Relaxed structures: Fm-3m Pd(111) on I4/mmm Pt2Si(101)

9 cells of Pd(111) on 4 of Pt2Si(101), with [1-10] along [010]; the film is strained by −0.3% and −4.7% in the plane and +2.7% along its normal. The learned potential PET-MAD placed the film on the substrate, for up to three pairs of terminations. DFT then relaxed up to 6 Å on each side of the interface, with the rest of the substrate held and the rest of the film rigid, and the same atoms of each slab alone.

The interface (Pd54Pt32Si16), relaxed in r2SCAN+rVV10:
102
Lattice="7.8758 0 0 3.9379 7.1388 0 0 0 38.4" pbc="T T F"
Pt 1.966 1.586 6.864
Pt 5.904 1.586 6.864
Pt 3.935 5.156 6.864
Pt 7.873 5.156 6.864
Si 3.936 0.376 7.344
Si 7.874 0.376 7.344
Si 5.905 3.946 7.344
Si 9.843 3.946 7.344
Pt 3.936 2.788 8.304
Pt 7.874 2.788 8.304
Pt 5.905 6.358 8.304
Pt 9.843 6.358 8.304
Pt 3.937 0.417 9.88
Pt 7.875 0.417 9.88
Pt 5.906 3.987 9.88
Pt 9.844 3.987 9.88
Si 3.937 2.768 10.712
Si 7.875 2.768 10.712
Si 5.906 6.337 10.712
Si 9.844 6.337 10.712
Pt 1.969 1.553 11.517
Pt 5.907 1.553 11.517
Pt 3.938 5.122 11.517
Pt 7.876 5.122 11.517
Pt 3.938 2.639 13.159
Pt 7.876 2.639 13.159
Pt 5.907 6.208 13.159
Pt 9.845 6.208 13.159
Si 1.969 1.418 13.961
Si 5.906 1.419 13.96
Si 3.942 4.991 13.963
Si 7.874 4.99 13.964
Pt 3.933 0.201 14.792
Pt 7.877 0.201 14.793
Pt 5.905 3.777 14.798
Pt 9.845 3.777 14.796
Pt 5.909 1.404 16.348
Pt 1.97 1.402 16.363
Pt 3.947 4.982 16.372
Pt 7.87 4.979 16.37
Si 3.933 0.234 17.334
Si 7.882 0.232 17.343
Si 9.837 3.805 17.345
Si 5.907 3.823 17.361
Pt 3.928 2.594 17.866
Pt 7.88 2.591 17.875
Pt 5.913 6.176 17.934
Pt 9.842 6.158 17.882
Pd 4.566 0.632 19.714
Pd 7.237 0.631 19.7
Pd 5.905 3.068 19.717
Pd 1.966 0.65 20.136
Pd 4.581 5.399 20.123
Pd 7.222 5.405 20.149
Pd 3.254 3.045 20.294
Pd 8.552 3.046 20.31
Pd 9.841 5.36 20.306
Pd 5.926 1.528 22.17
Pd 3.311 1.493 22.433
Pd 8.536 1.495 22.448
Pd 4.635 3.896 22.421
Pd 7.217 3.897 22.448
Pd 5.919 6.272 22.445
Pd 8.544 6.31 22.426
Pd 11.181 6.314 22.417
Pd 9.867 3.901 22.561
Pd 0.653 0.013 24.73
Pd 3.279 0.014 24.726
Pd 5.905 0.033 24.69
Pd 4.599 2.39 24.695
Pd 7.209 2.386 24.705
Pd 5.904 4.769 24.733
Pd 1.969 2.382 24.759
Pd 3.289 4.783 24.751
Pd 8.527 4.782 24.756
Pd 1.966 0.906 27.023
Pd 4.591 0.906 27.023
Pd 7.216 0.906 27.023
Pd 3.278 3.286 27.023
Pd 5.904 3.286 27.023
Pd 8.529 3.286 27.023
Pd 4.591 5.665 27.023
Pd 7.216 5.665 27.023
Pd 9.842 5.665 27.023
Pd 3.281 1.76 29.303
Pd 5.906 1.76 29.303
Pd 8.531 1.76 29.303
Pd 4.593 4.139 29.303
Pd 7.219 4.139 29.303
Pd 9.844 4.139 29.303
Pd 5.906 6.519 29.303
Pd 8.531 6.519 29.303
Pd 11.156 6.519 29.303
Pd 0.66 0.236 31.617
Pd 3.285 0.236 31.617
Pd 5.911 0.236 31.617
Pd 1.973 2.616 31.617
Pd 4.598 2.616 31.617
Pd 7.223 2.616 31.617
Pd 3.285 4.995 31.617
Pd 5.911 4.995 31.617
Pd 8.536 4.995 31.617

The strained slab of Fm-3m Pd(111) alone (Pd54), relaxed in r2SCAN+rVV10:
54
Lattice="7.8758 0 0 3.9379 7.1388 0 0 0 25.6" pbc="T T F"
Pd 1.992 0.656 7.067
Pd 4.617 0.655 7.066
Pd 7.242 0.655 7.065
Pd 3.304 3.035 7.066
Pd 5.929 3.035 7.064
Pd 8.555 3.035 7.065
Pd 4.617 5.415 7.064
Pd 7.242 5.415 7.064
Pd 9.867 5.415 7.065
Pd 3.301 1.521 9.38
Pd 5.926 1.521 9.38
Pd 8.551 1.521 9.38
Pd 4.614 3.901 9.377
Pd 7.239 3.901 9.377
Pd 9.864 3.9 9.38
Pd 5.926 6.281 9.379
Pd 8.552 6.28 9.379
Pd 11.177 6.28 9.379
Pd 1.986 2.378 11.663
Pd 4.612 2.379 11.662
Pd 7.237 2.379 11.662
Pd 3.299 4.758 11.661
Pd 5.924 4.758 11.661
Pd 8.55 4.758 11.661
Pd 4.612 7.137 11.662
Pd 7.237 7.137 11.662
Pd 9.862 7.138 11.662
Pd 1.987 0.85 13.943
Pd 4.613 0.85 13.943
Pd 7.238 0.85 13.943
Pd 3.3 3.229 13.943
Pd 5.925 3.229 13.943
Pd 8.551 3.229 13.943
Pd 4.613 5.609 13.943
Pd 7.238 5.609 13.943
Pd 9.863 5.609 13.943
Pd 3.302 1.703 16.222
Pd 5.927 1.703 16.222
Pd 8.553 1.703 16.222
Pd 4.615 4.083 16.222
Pd 7.24 4.083 16.222
Pd 9.865 4.083 16.222
Pd 5.927 6.463 16.222
Pd 8.553 6.463 16.222
Pd 11.178 6.463 16.222
Pd 0.682 0.18 18.536
Pd 3.307 0.18 18.536
Pd 5.932 0.18 18.536
Pd 1.994 2.559 18.536
Pd 4.619 2.559 18.536
Pd 7.245 2.559 18.536
Pd 3.307 4.939 18.536
Pd 5.932 4.939 18.536
Pd 8.557 4.939 18.536
